Relaxed point defects in AgInZnSe3 (C2221)

Each is one defect in a periodic cell, named by the atoms that it adds and removes. Nearby atoms may have rearranged, and its site needn't be the most stable one. Unless it was free, the lattice is the bulk crystal's, which may come from another functional.

One Zn vacancy (Ag12In12Se36Zn11), relaxed in r2SCAN:
71
Lattice="0 0 -11.8283 8.883 8.9585 0 17.7661 0 -23.6566" pbc="T T T"
Ag 16.086 0.079 -32.577
In 19.294 2.991 -32.54
Zn 22.163 5.967 -32.542
Se 17.745 1.489 -31.068
Se 20.877 4.438 -31.058
Se 23.536 7.446 -31.027
Ag 19.375 5.987 -29.561
Se 14.653 1.512 -28.114
Se 17.775 4.487 -28.087
Se 20.895 7.48 -28.054
In 19.281 2.98 -26.579
Zn 22.299 5.987 -26.6
Ag 24.969 8.88 -26.565
Se 12.11 1.455 -25.154
Se 20.886 4.469 -25.17
Se 17.704 1.493 -25.139
Se 14.66 4.486 -25.111
Se 17.823 7.483 -25.138
Se 23.444 7.455 -25.06
In 16.175 2.971 -23.591
Ag 19.445 6.043 -23.603
Se 14.56 1.504 -22.253
Se 17.802 4.506 -22.21
Se 20.993 7.503 -22.159
Zn 13.416 2.971 -20.713
Ag 16.196 5.953 -20.714
In 19.374 8.875 -20.728
Se 12.011 1.478 -19.259
Se 14.656 4.494 -19.175
Se 17.767 7.454 -19.218
Ag 10.492 2.971 -17.753
In 7.364 0 -17.742
Zn 13.314 0 -17.742
In 16.229 2.993 -17.733
Zn 13.301 6.005 -17.748
Se 8.884 1.505 -16.267
Se 11.994 4.521 -16.255
Se 14.653 7.488 -16.287
Zn 4.461 0.001 -14.767
In 10.491 0.084 -14.757
Ag 7.313 3.006 -14.771
Zn 13.28 2.992 -14.771
In 10.411 5.968 -14.773
Ag 16.203 5.999 -14.763
Se 5.778 1.48 -13.266
Se 8.919 4.453 -13.275
Se 11.985 7.463 -13.325
Ag 10.562 2.915 -11.882
In 7.292 5.987 -11.894
Ag 1.525 0 -11.828
In 7.385 0 -11.828
Zn 4.424 2.996 -11.823
Zn 13.307 5.962 -11.834
Se 5.777 4.473 -10.374
Se 14.661 7.478 -10.391
Se 3.102 1.495 -10.332
Se 8.94 1.476 -10.347
Se 12.003 4.489 -10.315
Se 8.821 7.465 -10.346
Ag 7.32 2.96 -8.894
In 10.398 5.978 -8.906
Zn 13.344 8.957 -8.889
Se 5.77 1.47 -7.369
Se 8.892 4.471 -7.398
Se 11.98 7.466 -7.442
Ag 1.561 0 -5.914
Zn 4.418 2.953 -5.909
In 7.346 5.966 -5.923
Se 5.772 4.464 -4.482
Se 3.097 1.493 -4.386
Se 8.862 7.47 -4.417
